Relaxed structures from a DFT study of Sb(SiMe3)3 adsorbed on hydroxylated α-Al2O3(0001), with 15.3 bridging OH per nm²

They can include metastable forms and reference structures, such as a clean host or a free molecule. Learned potentials proposed many of the starting structures, and made any amorphous part.

The free adsorbate (C9H27SbSi3), relaxed in r2SCAN+rVV10:
40
C9H27SbSi3
Sb 0.317 1.348 0.626
C 3.121 -0.883 1.207
Si 2.237 -0.123 -0.264
C 3.427 1.013 -1.166
C 1.729 -1.495 -1.441
H 3.433 -0.118 1.92
H 4.015 -1.418 0.874
H 2.487 -1.595 1.739
H 2.947 1.5 -2.018
H 4.284 0.447 -1.543
H 3.802 1.796 -0.505
H 1.281 -1.1 -2.354
H 1.016 -2.184 -0.987
H 2.615 -2.07 -1.73
C -0.104 -0.428 3.734
Si -0.882 -0.452 2.027
C -0.778 -2.203 1.359
C -2.689 0.033 2.177
H -0.595 -1.154 4.388
H 0.958 -0.678 3.694
H -0.194 0.558 4.195
H -1.194 -2.286 0.354
H 0.252 -2.563 1.327
H -1.342 -2.874 2.014
H -3.205 -0.643 2.865
H -2.797 1.049 2.561
H -3.204 -0.017 1.216
C -2.615 2.435 -1.167
Si -1.199 1.238 -1.454
C -0.203 1.821 -2.935
C -1.925 -0.45 -1.841
H -2.247 3.448 -0.999
H -3.28 2.455 -2.036
H -3.209 2.15 -0.297
H -0.848 1.903 -3.815
H 0.242 2.801 -2.752
H 0.605 1.129 -3.179
H -2.525 -0.385 -2.755
H -2.581 -0.8 -1.042
H -1.154 -1.204 -1.999

A slab (Al49C9H48O84SbSi3), relaxed in r2SCAN+rVV10 with the first 35 atoms held:
194
Lattice="12.5758 0 0 -6.2879 10.891 0 0 0 31" pbc="T T F"
Al 0.001 0 5
Al 8.085 1.556 5
Al 3.594 3.112 5
Al -0.897 4.668 5
Al 7.187 6.224 5
Al 2.696 7.78 5
Al -1.796 9.335 5
O 11.002 0.59 5.137
O 1.299 1.069 5.137
O 3.871 1.453 5.137
O 6.511 2.146 5.137
O 9.383 2.625 5.137
O -0.621 3.009 5.137
O 2.019 3.702 5.137
O 4.892 4.181 5.137
O 7.464 4.565 5.137
O -2.472 5.258 5.137
O 0.401 5.737 5.137
O 2.972 6.121 5.137
O 5.612 6.814 5.137
O -4.091 7.293 5.137
O -1.519 7.677 5.137
O 1.121 8.369 5.137
O 3.994 8.848 5.137
O 6.565 9.233 5.137
O -3.37 9.925 5.137
O -0.498 10.404 5.137
O 2.074 10.789 5.137
Al 5.391 1.038 6.002
Al 0.899 2.594 6.002
Al 8.984 4.149 6.002
Al 4.492 5.705 6.002
Al 0.001 7.261 6.002
Al -4.49 8.817 6.002
Al 3.594 10.373 6.002
Al 2.694 0.521 6.281
Al 10.781 2.075 6.282
Al 6.289 3.63 6.281
Al 1.797 5.187 6.282
Al -2.694 6.742 6.28
Al 5.39 8.299 6.281
Al 0.9 9.854 6.281
O 4.276 0.068 7.278
O 6.791 0.559 7.277
O 9.601 0.931 7.28
O -0.217 1.623 7.281
O 2.298 2.117 7.278
O 5.108 2.49 7.279
O 7.87 3.174 7.281
O 10.382 3.671 7.278
O 0.615 4.047 7.279
O 3.378 4.733 7.282
O 5.89 5.225 7.277
O 8.698 5.599 7.277
O -1.116 6.291 7.282
O 1.398 6.783 7.28
O 4.207 7.156 7.28
O 6.968 7.844 7.278
O -3.094 8.339 7.278
O -0.285 8.712 7.279
O 2.479 9.399 7.282
O 4.995 9.893 7.281
O -4.777 10.267 7.28
Al 7.186 6.222 8.143
Al -1.798 9.338 8.144
Al 0.002 0.003 8.159
Al 8.091 1.55 8.151
Al 3.594 3.11 8.155
Al -0.897 4.666 8.153
Al 2.696 7.777 8.151
Al 5.39 1.04 8.608
Al 0.896 2.599 8.615
Al 8.983 4.143 8.61
Al 4.484 5.702 8.611
Al -0.006 7.264 8.613
Al -4.494 8.82 8.607
Al 3.599 10.371 8.615
O 8.367 0.117 9.465
O 11.196 0.466 9.473
O 1.111 0.965 9.461
O 3.874 1.686 9.459
O 6.701 2.025 9.469
O 9.205 2.515 9.469
O -0.623 3.238 9.464
O 2.204 3.597 9.469
O 4.707 4.075 9.47
O 7.458 4.775 9.459
O -2.294 5.147 9.466
O 0.208 5.637 9.469
O 2.967 6.344 9.466
O 5.789 6.691 9.471
O 8.285 7.184 9.457
O -1.53 7.907 9.466
O 1.301 8.258 9.471
O 3.81 8.741 9.471
O 6.571 9.441 9.475
O -3.189 9.828 9.462
O -0.676 10.299 9.457
Al 2.698 0.552 10.389
Al 10.799 2.067 10.39
Al 6.289 3.608 10.384
Al 1.792 5.188 10.393
Al -2.712 6.744 10.376
Al 5.393 8.289 10.394
Al 0.905 9.852 10.389
Al 0.012 0.002 10.74
Al 8.079 1.569 10.724
Al 3.576 3.143 10.735
Al -0.93 4.702 10.726
Al 7.15 6.198 10.707
Al 2.672 7.798 10.722
Al -1.806 9.372 10.701
O 4.091 0.002 11.603
O 6.948 0.44 11.612
H 4.836 0.625 11.633
O 9.618 1.09 11.57
O -0.412 1.535 11.619
O 2.43 2.03 11.582
O 5.118 2.641 11.566
O 7.674 3.09 11.63
O -2.041 3.555 11.615
H 8.431 3.702 11.644
O 0.61 4.23 11.571
O 3.169 4.662 11.637
O 6.038 5.075 11.613
O 8.702 5.78 11.558
O -1.347 6.239 11.616
O 1.545 6.673 11.614
H -0.602 6.862 11.649
O 4.209 7.325 11.578
O 6.742 7.699 11.648
O -3.024 8.295 11.564
O -0.29 8.879 11.574
O 2.274 9.319 11.631
O 5.174 9.761 11.624
H 3.022 9.94 11.649
O -4.732 10.549 11.639
H 0.35 2.138 11.651
H 3.915 5.285 11.663
H 7.583 8.171 11.68
H -4.306 9.698 11.787
H 7.342 0.155 12.44
H 2.668 1.665 12.437
H -1.641 3.277 12.443
H 6.455 4.775 12.424
H 1.94 6.385 12.44
H 9.797 1.342 12.475
H 5.284 2.88 12.477
H 0.789 4.451 12.484
H 8.853 6.059 12.469
H 4.336 7.625 12.479
H -2.791 8.019 12.463
H -0.153 9.17 12.476
H 5.562 9.499 12.463
H 5.681 6.525 13.675
H -1.016 5.193 13.901
H -2.563 10.713 13.982
H -5.527 10.436 14.06
H 7.633 4.007 14.256
C 5.468 6.499 14.746
Sb -3.619 7.327 14.835
C -1.101 4.858 14.94
H 4.632 5.812 14.915
H -0.017 7.915 14.923
H -1.859 4.071 14.973
H 5.15 7.499 15.054
C -5.566 10.335 15.149
C -2.553 10.745 15.077
C 7.372 4.158 15.308
H -0.148 4.424 15.259
H 3.599 0.895 15.388
H 6.172 9.688 15.415
H -1.566 10.422 15.418
H 6.51 3.522 15.534
H 0.521 0.438 15.561
Si 6.98 5.951 15.709
Si -3.927 9.691 15.79
H 8.212 3.795 15.906
Si -1.58 6.321 16.012
C -0.2 7.59 15.951
H 0.731 7.16 16.334
H -0.429 8.473 16.551
C 6.648 6.127 17.546
C -3.874 9.745 17.665
H -2.63 4.998 17.84
H 5.837 5.457 17.848
C -1.862 5.773 17.783
H 6.345 7.146 17.791
H -2.913 9.388 18.04
H -4.011 10.771 18.02
H 7.528 5.885 18.146
H -4.655 9.126 18.109
H -0.941 5.359 18.205
H -2.18 6.604 18.415

A slab (Al49C9H48O84SbSi3), relaxed in r2SCAN+rVV10 with the first 35 atoms held:
194
Lattice="12.5758 0 0 -6.2879 10.891 0 0 0 31" pbc="T T F"
Al 0.001 0 5
Al 8.085 1.556 5
Al 3.594 3.112 5
Al -0.897 4.668 5
Al 7.187 6.224 5
Al 2.696 7.78 5
Al -1.796 9.335 5
O 11.002 0.59 5.137
O 1.299 1.069 5.137
O 3.871 1.453 5.137
O 6.511 2.146 5.137
O 9.383 2.625 5.137
O -0.621 3.009 5.137
O 2.019 3.702 5.137
O 4.892 4.181 5.137
O 7.464 4.565 5.137
O -2.472 5.258 5.137
O 0.401 5.737 5.137
O 2.972 6.121 5.137
O 5.612 6.814 5.137
O -4.091 7.293 5.137
O -1.519 7.677 5.137
O 1.121 8.369 5.137
O 3.994 8.848 5.137
O 6.565 9.233 5.137
O -3.37 9.925 5.137
O -0.498 10.404 5.137
O 2.074 10.789 5.137
Al 5.391 1.038 6.002
Al 0.899 2.594 6.002
Al 8.984 4.149 6.002
Al 4.492 5.705 6.002
Al 0.001 7.261 6.002
Al -4.49 8.817 6.002
Al 3.594 10.373 6.002
Al 2.696 0.519 6.28
Al 10.78 2.075 6.281
Al 6.289 3.631 6.281
Al 1.797 5.187 6.28
Al -2.694 6.743 6.281
Al 5.391 8.299 6.281
Al 0.899 9.854 6.28
O 4.273 0.067 7.278
O 6.79 0.561 7.277
O 9.598 0.934 7.28
O -0.216 1.622 7.282
O 2.298 2.116 7.279
O 5.107 2.489 7.28
O 7.869 3.177 7.283
O 10.382 3.67 7.279
O 0.615 4.044 7.28
O 3.377 4.733 7.28
O 5.892 5.227 7.279
O 8.7 5.601 7.28
O -1.114 6.286 7.279
O 1.399 6.78 7.275
O 4.209 7.156 7.279
O 6.97 7.845 7.282
O -3.094 8.34 7.276
O -0.283 8.711 7.275
O 2.481 9.401 7.279
O 4.993 9.895 7.279
O -4.775 10.269 7.28
Al 2.695 7.777 8.148
Al -1.796 9.334 8.147
Al 0.002 -0.001 8.152
Al 8.086 1.554 8.155
Al 3.595 3.112 8.151
Al -0.897 4.666 8.15
Al 7.189 6.222 8.152
Al 5.387 1.04 8.61
Al 0.897 2.594 8.612
Al 8.981 4.149 8.613
Al 4.491 5.707 8.612
Al -0.003 7.262 8.609
Al -4.493 8.818 8.612
Al 3.591 10.373 8.611
O -1.532 7.895 9.447
O 8.36 0.121 9.463
O 11.186 0.478 9.471
O 1.113 0.967 9.47
O 3.87 1.678 9.466
O 6.693 2.034 9.472
O 9.196 2.52 9.471
O -0.622 3.232 9.466
O 2.204 3.59 9.47
O 4.706 4.079 9.466
O 7.464 4.788 9.467
O -2.288 5.144 9.472
O 0.216 5.632 9.466
O 2.973 6.343 9.463
O 5.799 6.701 9.47
O 8.299 7.189 9.469
O 1.314 8.255 9.453
O 3.812 8.743 9.465
O 6.565 9.457 9.467
O -3.191 9.813 9.472
O -0.689 10.3 9.451
Al 2.698 0.517 10.39
Al 10.779 2.073 10.387
Al 6.291 3.63 10.388
Al 1.8 5.188 10.386
Al -2.693 6.742 10.386
Al 5.393 8.296 10.389
Al 0.895 9.848 10.376
Al 12.554 0.019 10.723
Al 8.058 1.57 10.732
Al 3.572 3.134 10.722
Al -0.917 4.687 10.721
Al 7.168 6.245 10.725
Al 2.677 7.803 10.718
Al -1.814 9.351 10.715
O -0.265 8.862 11.5
O 6.923 0.439 11.601
H 4.844 0.583 11.63
O 9.605 1.098 11.572
O -0.422 1.542 11.633
O 2.456 1.998 11.622
H 0.33 2.157 11.65
O 5.112 2.669 11.574
O 7.663 3.095 11.635
O -2.04 3.557 11.618
O 0.625 4.21 11.568
O 3.171 4.656 11.632
O 6.046 5.112 11.617
H 3.923 5.272 11.649
O 8.709 5.772 11.577
O -1.309 6.213 11.622
O 1.553 6.671 11.613
H -0.559 6.835 11.626
O 4.217 7.32 11.565
O 6.766 7.766 11.633
O -2.933 8.223 11.619
O 2.278 9.328 11.617
O 5.144 9.778 11.615
H 3.024 9.951 11.626
O -4.77 10.442 11.581
O -2.21 10.874 11.627
H 8.418 3.707 11.657
H 7.518 8.382 11.66
H 7.253 0.111 12.442
H 2.878 1.706 12.435
H -1.633 3.261 12.436
H 6.457 4.822 12.435
H 1.962 6.391 12.435
H -2.525 7.944 12.443
H -0.083 8.989 12.441
H 5.542 9.484 12.438
H 9.773 1.36 12.476
H 5.259 2.975 12.469
H 0.804 4.462 12.473
H 8.855 6.054 12.48
H 4.392 7.556 12.476
H -4.643 10.752 12.478
H 5.297 1.34 13.788
H -1.962 6.113 13.885
H 3.382 8.915 13.88
H -3.206 10.133 14.028
H 0.877 5.568 14.707
H 8.744 0.801 14.848
C 5.217 1.539 14.859
C -2.292 6.309 14.912
H -3.085 7.061 14.888
H 3.346 7.496 14.939
C 3.509 8.577 14.914
Sb 0.009 9.047 14.891
H 4.474 2.329 15.012
C -3.283 10.359 15.097
H 2.287 0.284 15.231
H 6.184 1.91 15.204
H 4.538 8.773 15.232
H -2.719 5.386 15.318
H -3.68 9.478 15.606
Si -1.591 10.858 15.736
C 0.555 5.618 15.75
C 8.903 0.44 15.868
Si -0.831 6.87 15.943
H 0.22 4.62 16.047
Si 2.275 9.49 15.992
H 9.941 0.654 16.142
H 1.429 5.872 16.355
H 8.254 1.019 16.529
C 4.669 0.232 17.593
C -1.329 7.013 17.746
C 2.415 8.941 17.779
H 3.951 1.015 17.857
H -2.19 7.675 17.86
H 2.237 7.868 17.883
H 5.65 0.541 17.959
H -1.61 6.032 18.142
H -1.901 10.213 18.126
H 3.416 9.152 18.168
H -0.518 7.408 18.36
H 1.691 9.46 18.41

A slab (Al49C9H48O84SbSi3), relaxed in r2SCAN+rVV10 with the first 35 atoms held:
194
Lattice="12.5758 0 0 -6.2879 10.891 0 0 0 31" pbc="T T F"
Al 0.001 0 5
Al 8.085 1.556 5
Al 3.594 3.112 5
Al -0.897 4.668 5
Al 7.187 6.224 5
Al 2.696 7.78 5
Al -1.796 9.335 5
O 11.002 0.59 5.137
O 1.299 1.069 5.137
O 3.871 1.453 5.137
O 6.511 2.146 5.137
O 9.383 2.625 5.137
O -0.621 3.009 5.137
O 2.019 3.702 5.137
O 4.892 4.181 5.137
O 7.464 4.565 5.137
O -2.472 5.258 5.137
O 0.401 5.737 5.137
O 2.972 6.121 5.137
O 5.612 6.814 5.137
O -4.091 7.293 5.137
O -1.519 7.677 5.137
O 1.121 8.369 5.137
O 3.994 8.848 5.137
O 6.565 9.233 5.137
O -3.37 9.925 5.137
O -0.498 10.404 5.137
O 2.074 10.789 5.137
Al 5.391 1.038 6.002
Al 0.899 2.594 6.002
Al 8.984 4.149 6.002
Al 4.492 5.705 6.002
Al 0.001 7.261 6.002
Al -4.49 8.817 6.002
Al 3.594 10.373 6.002
Al 2.696 0.519 6.279
Al 10.78 2.075 6.28
Al 6.288 3.631 6.281
Al 1.797 5.187 6.281
Al -2.694 6.743 6.28
Al 5.39 8.299 6.28
Al 0.899 9.854 6.28
O 4.277 0.067 7.279
O 6.79 0.56 7.279
O 9.597 0.934 7.279
O -0.219 1.622 7.278
O 2.298 2.116 7.277
O 5.107 2.49 7.28
O 7.868 3.178 7.282
O 10.382 3.671 7.279
O 0.615 4.045 7.28
O 3.377 4.733 7.282
O 5.89 5.226 7.279
O 8.7 5.6 7.28
O -1.114 6.289 7.281
O 1.4 6.783 7.279
O 4.208 7.156 7.28
O 6.97 7.842 7.279
O -3.092 8.336 7.275
O -0.283 8.712 7.279
O 2.478 9.401 7.281
O 4.989 9.896 7.276
O -4.775 10.267 7.275
Al 0 -0.001 8.147
Al -1.796 9.333 8.149
Al 8.086 1.555 8.151
Al 3.594 3.11 8.154
Al -0.897 4.668 8.152
Al 7.187 6.222 8.15
Al 2.697 7.778 8.152
Al 5.387 1.038 8.611
Al 0.895 2.595 8.61
Al 8.981 4.151 8.612
Al 4.489 5.705 8.613
Al -0.001 7.263 8.612
Al -4.495 8.818 8.609
Al 3.59 10.373 8.611
O 6.551 9.45 9.447
O 8.361 0.122 9.467
O 11.181 0.477 9.471
O 1.107 0.964 9.451
O 3.868 1.677 9.464
O 6.694 2.034 9.47
O 9.197 2.523 9.469
O -0.623 3.234 9.466
O 2.202 3.59 9.47
O 4.704 4.076 9.471
O 7.462 4.788 9.466
O -2.289 5.146 9.471
O 0.214 5.634 9.466
O 2.971 6.344 9.466
O 5.795 6.699 9.472
O 8.299 7.189 9.467
O -1.519 7.9 9.465
O 1.306 8.258 9.47
O 3.806 8.745 9.468
O -3.178 9.811 9.454
O -0.681 10.3 9.467
Al 2.691 0.514 10.377
Al 10.782 2.073 10.389
Al 6.287 3.63 10.387
Al 1.798 5.186 10.387
Al -2.691 6.745 10.386
Al 5.39 8.297 10.387
Al 0.9 9.853 10.389
Al 12.556 0.014 10.714
Al 8.062 1.576 10.721
Al 3.566 3.127 10.731
Al -0.92 4.69 10.723
Al 7.167 6.243 10.72
Al 2.674 7.8 10.723
Al -1.817 9.36 10.72
O -4.756 10.419 11.497
O 6.94 0.444 11.614
H 4.819 0.615 11.633
O 9.601 1.108 11.581
O -0.413 1.539 11.624
O 2.429 1.996 11.599
H 0.356 2.135 11.619
O 5.112 2.654 11.571
O 7.662 3.098 11.633
O -2.037 3.553 11.621
H 8.414 3.714 11.65
O 0.622 4.221 11.57
O 3.17 4.651 11.635
O 6.045 5.112 11.617
O 8.708 5.767 11.568
O -1.322 6.211 11.632
O 1.552 6.668 11.614
O 4.214 7.329 11.575
O 6.774 7.769 11.623
O -2.942 8.229 11.612
H 7.523 8.39 11.628
O -0.276 8.878 11.567
O 2.274 9.321 11.633
O 5.152 9.778 11.621
O -2.216 10.883 11.622
H 3.924 5.265 11.657
H -0.569 6.826 11.651
H 3.026 9.936 11.661
H 7.336 0.153 12.439
H 2.754 1.675 12.444
H -1.618 3.266 12.437
H 6.451 4.818 12.436
H 1.956 6.379 12.435
H -2.544 7.952 12.441
H 5.57 9.497 12.44
H -4.588 10.533 12.441
H 9.723 1.431 12.474
H 5.28 2.913 12.477
H 0.781 4.501 12.472
H 8.884 6.026 12.472
H 4.352 7.62 12.477
H -0.098 9.113 12.478
H 0.426 2.784 13.783
H 5.993 7.539 13.863
H -1.307 10.343 14.004
H 10.903 0.591 14.085
H 4.805 8.482 14.794
H 4.053 2.242 14.9
C 0.423 2.974 14.859
H -3.798 6.989 14.869
C 5.603 7.737 14.868
Sb -4.709 10.494 14.896
C -1.214 10.026 15.047
C 10.842 0.846 15.148
H 1.416 3.334 15.14
H -0.3 3.768 15.073
H -1.371 8.945 15.088
H 10.106 1.646 15.273
H 5.164 6.813 15.257
H -0.197 10.234 15.394
Si -0.042 1.392 15.748
H 4.188 10.858 15.685
C 4.146 1.901 15.935
C 8.4 7.082 15.891
Si 7.002 8.333 15.964
Si 3.804 0.061 16.07
H 8.051 6.094 16.208
H 5.163 2.125 16.271
H 3.455 2.489 16.544
H -3.338 7.364 16.531
C -0.04 1.663 17.605
C 6.406 8.523 17.732
H 5.539 9.185 17.786
H 0.938 2.007 17.948
H -0.776 2.425 17.881
C -2.417 10.429 17.87
H -2.6 9.359 17.984
H -0.281 0.748 18.148
H 6.107 7.552 18.139
H -1.432 10.647 18.296
H 7.184 8.937 18.377
H 3.123 0.069 18.462

A slab (Al49C9H48O84SbSi3), relaxed in r2SCAN+rVV10 with the first 35 atoms held:
194
Lattice="12.5758 0 0 -6.2879 10.891 0 0 0 31" pbc="T T F"
Al 0.001 0 5
Al 8.085 1.556 5
Al 3.594 3.112 5
Al -0.897 4.668 5
Al 7.187 6.224 5
Al 2.696 7.78 5
Al -1.796 9.335 5
O 11.002 0.59 5.137
O 1.299 1.069 5.137
O 3.871 1.453 5.137
O 6.511 2.146 5.137
O 9.383 2.625 5.137
O -0.621 3.009 5.137
O 2.019 3.702 5.137
O 4.892 4.181 5.137
O 7.464 4.565 5.137
O -2.472 5.258 5.137
O 0.401 5.737 5.137
O 2.972 6.121 5.137
O 5.612 6.814 5.137
O -4.091 7.293 5.137
O -1.519 7.677 5.137
O 1.121 8.369 5.137
O 3.994 8.848 5.137
O 6.565 9.233 5.137
O -3.37 9.925 5.137
O -0.498 10.404 5.137
O 2.074 10.789 5.137
Al 5.391 1.038 6.002
Al 0.899 2.594 6.002
Al 8.984 4.149 6.002
Al 4.492 5.705 6.002
Al 0.001 7.261 6.002
Al -4.49 8.817 6.002
Al 3.594 10.373 6.002
Al 2.696 0.519 6.28
Al 10.78 2.075 6.281
Al 6.289 3.631 6.281
Al 1.797 5.187 6.281
Al -2.694 6.743 6.281
Al 5.391 8.299 6.281
Al 0.899 9.854 6.281
O 4.276 0.065 7.28
O 6.789 0.559 7.278
O 9.597 0.933 7.28
O -0.219 1.622 7.279
O 2.296 2.116 7.275
O 5.107 2.49 7.278
O 7.869 3.178 7.282
O 10.382 3.671 7.279
O 0.614 4.046 7.278
O 3.379 4.734 7.279
O 5.891 5.227 7.28
O 8.699 5.601 7.281
O -1.114 6.289 7.281
O 1.4 6.782 7.28
O 4.209 7.157 7.281
O 6.97 7.844 7.282
O -3.092 8.337 7.278
O -0.282 8.712 7.279
O 2.479 9.4 7.282
O 4.992 9.895 7.279
O -4.775 10.266 7.277
Al 0.002 0 8.149
Al 3.594 3.11 8.149
Al 8.086 1.555 8.152
Al -0.897 4.667 8.151
Al 7.188 6.222 8.154
Al 2.697 7.778 8.152
Al -1.795 9.333 8.151
Al 5.387 1.039 8.611
Al 0.896 2.595 8.611
Al 8.98 4.15 8.613
Al 4.49 5.705 8.612
Al -0.001 7.263 8.611
Al -4.494 8.818 8.611
Al 3.591 10.374 8.612
O 8.361 0.12 9.467
O 11.181 0.476 9.472
O 1.107 0.958 9.452
O 3.867 1.676 9.455
O 6.696 2.034 9.467
O 9.197 2.521 9.468
O -0.622 3.234 9.466
O 2.204 3.599 9.458
O 4.706 4.076 9.468
O 7.463 4.789 9.469
O -2.289 5.147 9.47
O 0.213 5.634 9.468
O 2.973 6.344 9.468
O 5.796 6.701 9.473
O 8.298 7.189 9.469
O -1.519 7.9 9.463
O 1.306 8.257 9.47
O 3.807 8.744 9.469
O 6.562 9.453 9.464
O -3.187 9.811 9.468
O -0.682 10.299 9.465
Al 2.691 0.517 10.387
Al 10.78 2.073 10.391
Al 6.289 3.629 10.39
Al 1.798 5.183 10.385
Al -2.694 6.743 10.385
Al 5.39 8.297 10.387
Al 0.901 9.854 10.388
Al 12.556 0.018 10.718
Al 8.062 1.576 10.722
Al 3.573 3.127 10.718
Al -0.922 4.688 10.722
Al 7.164 6.244 10.728
Al 2.674 7.8 10.723
Al -1.815 9.36 10.72
O 2.417 2.01 11.545
O 6.939 0.443 11.614
H 4.802 0.627 11.638
O 9.6 1.105 11.581
O -0.419 1.543 11.621
H 0.339 2.154 11.636
O 5.115 2.647 11.556
O 7.661 3.096 11.633
O -2.047 3.557 11.612
O 0.618 4.217 11.575
O 3.173 4.648 11.636
O 6.036 5.111 11.613
H 3.928 5.262 11.647
O 8.706 5.774 11.577
O -1.318 6.21 11.633
O 1.554 6.664 11.617
H -0.563 6.823 11.645
O 4.214 7.325 11.575
O 6.765 7.768 11.634
O -2.928 8.221 11.618
H 7.513 8.39 11.649
O -0.273 8.877 11.566
O 2.273 9.32 11.634
O 5.146 9.778 11.619
O -4.771 10.436 11.572
O -2.22 10.881 11.62
H 8.413 3.713 11.656
H 3.025 9.936 11.661
H 7.337 0.152 12.439
H -1.664 3.284 12.449
H 6.414 4.821 12.447
H 1.97 6.375 12.433
H -2.492 7.909 12.416
H 5.579 9.482 12.424
H 9.729 1.411 12.479
H 2.603 1.779 12.463
H 5.288 2.857 12.473
H 0.762 4.517 12.472
H 8.859 6.06 12.477
H 4.375 7.609 12.474
H -0.094 9.124 12.473
H -4.617 10.76 12.466
H 11.349 1.559 13.906
H 4.157 3.946 13.9
H -1.283 10.403 13.868
H -3.902 8.569 13.955
H 5.251 2.849 14.782
H 1.45 4.626 14.806
Sb 2.059 1.042 14.893
C 11.211 1.872 14.947
C 4.521 3.655 14.891
H 5.632 9.532 14.935
C -1.147 10.197 14.935
H -1.119 2.936 15.01
C -3.639 8.422 15.006
H -2.953 7.569 15.073
H -0.529 9.301 15.054
H 10.162 1.747 15.232
H 5.034 4.518 15.327
H 5.682 0.148 15.376
H -4.552 8.155 15.542
Si -2.831 9.955 15.724
C 1.766 4.494 15.844
C 5.519 9.937 15.943
Si -0.229 0.841 16.025
Si 3.066 3.145 15.958
H 2.177 5.447 16.19
H 4.466 9.848 16.224
H 0.879 4.275 16.441
H 6.102 9.312 16.622
C -2.681 9.774 17.585
C 3.613 2.928 17.739
C -0.284 1.421 17.808
H 4.437 2.215 17.812
H -2.074 8.897 17.832
H 0.01 2.468 17.901
H -3.661 9.642 18.048
H -2.212 10.647 18.041
H 3.96 3.882 18.148
H 11.278 1.322 18.209
H 0.384 0.829 18.437
H 2.799 2.564 18.369
